Relaxed structures from a DFT study of the reaction CH3* + H* → CH4(g) (recombinative desorption) at two neighbouring rebonded atoms at a step's foot (Ge-CH3 and Ge-H) on otherwise Cl-covered Si(001)-2×1 with rebonded SB steps

They can include metastable forms and reference structures, such as a clean host or a free molecule. Learned potentials proposed many of the starting structures, and made any amorphous part.

A slab (CCl26Ge2H68Si202), relaxed in r2SCAN+rVV10 with the first 128 atoms held:
299
Lattice="15.3748 0 0 0 30.7495 0 0 0 25" pbc="T T F"
H 1.922 0.789 6
H 5.766 0.789 6
H 9.609 0.789 6
H 13.453 0.789 6
H 1.922 3.055 6
H 5.766 3.055 6
H 9.609 3.055 6
H 13.453 3.055 6
H 1.922 4.633 6
H 5.766 4.633 6
H 9.609 4.633 6
H 13.453 4.633 6
H 1.922 6.899 6
H 5.766 6.899 6
H 9.609 6.899 6
H 13.453 6.899 6
H 1.922 8.476 6
H 5.766 8.476 6
H 9.609 8.476 6
H 13.453 8.476 6
H 1.922 10.742 6
H 5.766 10.742 6
H 9.609 10.742 6
H 13.453 10.742 6
H 1.922 12.32 6
H 5.766 12.32 6
H 9.609 12.32 6
H 13.453 12.32 6
H 1.922 14.586 6
H 5.766 14.586 6
H 9.609 14.586 6
H 13.453 14.586 6
H 1.922 16.164 6
H 5.766 16.164 6
H 9.609 16.164 6
H 13.453 16.164 6
H 1.922 18.43 6
H 5.766 18.43 6
H 9.609 18.43 6
H 13.453 18.43 6
H 1.922 20.007 6
H 5.766 20.007 6
H 9.609 20.007 6
H 13.453 20.007 6
H 1.922 22.273 6
H 5.766 22.273 6
H 9.609 22.273 6
H 13.453 22.273 6
H 1.922 23.851 6
H 5.766 23.851 6
H 9.609 23.851 6
H 13.453 23.851 6
H 1.922 26.117 6
H 5.766 26.117 6
H 9.609 26.117 6
H 13.453 26.117 6
H 1.922 27.695 6
H 5.766 27.695 6
H 9.609 27.695 6
H 13.453 27.695 6
H 1.922 29.961 6
H 5.766 29.961 6
H 9.609 29.961 6
H 13.453 29.961 6
Si 1.922 1.922 6.968
Si 5.766 1.922 6.968
Si 9.609 1.922 6.968
Si 13.453 1.922 6.968
Si 1.922 5.766 6.968
Si 5.766 5.766 6.968
Si 9.609 5.766 6.968
Si 13.453 5.766 6.968
Si 1.922 9.609 6.968
Si 5.766 9.609 6.968
Si 9.609 9.609 6.968
Si 13.453 9.609 6.968
Si 1.922 13.453 6.968
Si 5.766 13.453 6.968
Si 9.609 13.453 6.968
Si 13.453 13.453 6.968
Si 1.922 17.297 6.968
Si 5.766 17.297 6.968
Si 9.609 17.297 6.968
Si 13.453 17.297 6.968
Si 1.922 21.14 6.968
Si 5.766 21.14 6.968
Si 9.609 21.14 6.968
Si 13.453 21.14 6.968
Si 1.922 24.984 6.968
Si 5.766 24.984 6.968
Si 9.609 24.984 6.968
Si 13.453 24.984 6.968
Si 1.922 28.828 6.968
Si 5.766 28.828 6.968
Si 9.609 28.828 6.968
Si 13.453 28.828 6.968
Si 0 1.922 8.327
Si 3.844 1.922 8.327
Si 7.687 1.922 8.327
Si 11.531 1.922 8.327
Si 0 5.766 8.327
Si 3.844 5.766 8.327
Si 7.687 5.766 8.327
Si 11.531 5.766 8.327
Si 0 9.609 8.327
Si 3.844 9.609 8.327
Si 7.687 9.609 8.327
Si 11.531 9.609 8.327
Si 0 13.453 8.327
Si 3.844 13.453 8.327
Si 7.687 13.453 8.327
Si 11.531 13.453 8.327
Si 0 17.297 8.327
Si 3.844 17.297 8.327
Si 7.687 17.297 8.327
Si 11.531 17.297 8.327
Si 0 21.14 8.327
Si 3.844 21.14 8.327
Si 7.687 21.14 8.327
Si 11.531 21.14 8.327
Si 0 24.984 8.327
Si 3.844 24.984 8.327
Si 7.687 24.984 8.327
Si 11.531 24.984 8.327
Si 0 28.828 8.327
Si 3.844 28.828 8.327
Si 7.687 28.828 8.327
Si 11.531 28.828 8.327
Si 0.001 3.843 9.632
Si 3.844 3.843 9.632
Si 7.687 3.843 9.631
Si 11.532 3.843 9.631
Si 3.861 11.529 9.62
Si 7.678 11.527 9.63
Si 11.541 11.526 9.63
Si 15.356 11.529 9.619
Si 3.86 26.909 9.619
Si 7.671 26.909 9.619
Si 11.547 26.909 9.619
Si 15.359 26.909 9.619
Si 3.867 15.382 9.668
Si 7.662 15.382 9.669
Si 11.556 15.381 9.67
Si 15.351 15.382 9.668
Si 3.876 19.219 9.708
Si 7.654 19.219 9.708
Si 11.564 19.219 9.708
Si 15.343 19.219 9.708
Si 3.868 23.056 9.669
Si 7.663 23.056 9.669
Si 11.556 23.056 9.669
Si 15.351 23.056 9.669
Si 0.001 7.717 9.785
Si 3.842 7.717 9.785
Si 7.684 7.718 9.787
Si 11.535 7.718 9.787
Si 3.845 30.717 9.788
Si 7.685 30.717 9.789
Si 11.533 30.717 9.788
Si 15.373 30.717 9.789
Si 1.921 11.513 10.884
Si 9.609 11.508 10.922
Si 1.922 26.921 10.885
Si 9.609 26.922 10.884
Si 1.922 3.842 10.953
Si 5.765 3.84 10.953
Si 9.61 3.837 10.95
Si 13.453 3.841 10.953
Si 5.769 11.585 10.961
Si 13.449 11.585 10.962
Si 1.921 15.389 10.953
Si 9.609 15.392 10.955
Si 1.922 19.218 11.003
Si 9.609 19.222 11
Si 1.922 23.047 10.954
Si 9.609 23.05 10.952
Si 5.765 26.85 10.957
Si 13.453 26.85 10.957
Si 5.764 15.431 11.07
Si 13.455 15.43 11.071
Si 5.765 23.009 11.07
Si 13.453 23.009 11.07
Si 1.922 7.765 11.224
Si 5.76 7.777 11.227
Si 9.609 7.757 11.219
Si 13.459 7.779 11.227
Si 5.765 19.221 11.166
Si 13.454 19.22 11.166
Si 1.922 30.669 11.224
Si 5.765 30.651 11.233
Si 9.61 30.668 11.223
Si 13.453 30.652 11.234
Si 1.921 13.416 12.183
Si 9.61 13.428 12.2
Si 1.922 25.019 12.186
Si 9.609 25.02 12.185
Si 5.76 13.479 12.342
Si 13.457 13.477 12.343
Si 1.922 17.275 12.308
Si 9.609 17.282 12.307
Si 1.922 21.161 12.309
Si 9.609 21.165 12.307
Si 5.765 24.963 12.341
Si 13.453 24.963 12.341
Si 1.922 1.99 12.424
Si 5.764 1.982 12.421
Si 9.611 1.987 12.423
Si 13.453 1.984 12.423
Si 1.922 5.695 12.424
Si 5.765 5.699 12.42
Si 9.608 5.689 12.418
Si 13.455 5.7 12.419
Si 1.921 9.842 12.524
Si 9.612 9.806 12.541
Si 5.738 9.857 12.534
Si 13.477 9.858 12.535
Si 5.764 17.278 12.546
Si 13.454 17.277 12.546
Si 5.765 21.165 12.546
Si 13.454 21.164 12.546
Si 1.922 28.591 12.524
Si 5.765 28.563 12.547
Si 9.609 28.592 12.523
Si 13.453 28.563 12.547
Si -0.001 2.628 13.632
Si 3.845 2.629 13.633
Si 7.686 2.624 13.628
Si 11.533 2.63 13.632
Si 7.686 5.048 13.625
Si -0.001 5.054 13.631
Si 3.846 5.055 13.631
Si 11.533 5.056 13.625
Si 0.054 13.128 13.582
Si 3.789 13.129 13.581
Si 7.735 13.19 13.588
Si 11.483 13.183 13.589
Si 0.052 25.305 13.583
Si 3.792 25.305 13.583
Si 7.739 25.309 13.582
Si 11.48 25.309 13.582
Si 0.023 10.622 13.726
Si 3.818 10.624 13.724
Si 0.019 27.808 13.735
Si 3.824 27.808 13.735
Si 7.707 27.811 13.734
Si 11.512 27.811 13.734
Ge 7.69 10.621 13.775
Ge 11.529 10.613 13.789
Si 0.104 17.18 13.801
Si 3.739 17.18 13.801
Si 7.791 17.204 13.8
Si 11.427 17.203 13.8
Si 0.104 21.257 13.801
Si 3.739 21.257 13.801
Si 7.791 21.268 13.799
Si 11.427 21.268 13.799
Si 0.702 15.063 14.903
Si 3.142 15.064 14.903
Si 8.389 15.107 14.913
Si 10.83 15.104 14.912
Si 0.701 23.371 14.904
Si 3.142 23.372 14.904
Si 8.389 23.379 14.904
Si 10.829 23.379 14.904
Si 0.706 19.218 14.978
Si 3.138 19.218 14.978
Si 8.394 19.237 14.978
Si 10.825 19.236 14.978
Cl 0 1.913 15.565
Cl 3.845 1.915 15.567
Cl 7.687 1.912 15.562
Cl 11.531 1.92 15.568
Cl 0 5.768 15.565
Cl 3.85 5.777 15.563
Cl 7.692 5.752 15.565
Cl 11.528 5.783 15.558
Cl 3.851 9.94 15.676
Cl 15.364 9.933 15.675
Cl 0.018 28.5 15.68
Cl 3.826 28.5 15.68
Cl 7.705 28.502 15.679
Cl 11.513 28.502 15.679
H 6.701 8.713 16.365
H 8.454 8.907 16.614
Cl 0.044 15.088 16.858
Cl 3.8 15.087 16.858
Cl 7.727 15.127 16.867
Cl 11.49 15.128 16.867
Cl 0.035 19.218 16.928
Cl 3.809 19.218 16.928
Cl 7.721 19.231 16.927
Cl 11.498 19.231 16.927
Cl 0.043 23.347 16.858
Cl 3.8 23.347 16.859
Cl 7.73 23.352 16.857
Cl 11.489 23.352 16.857
C 7.47 9.046 17.06
H 7.318 10.097 17.298
H 7.405 8.455 17.972
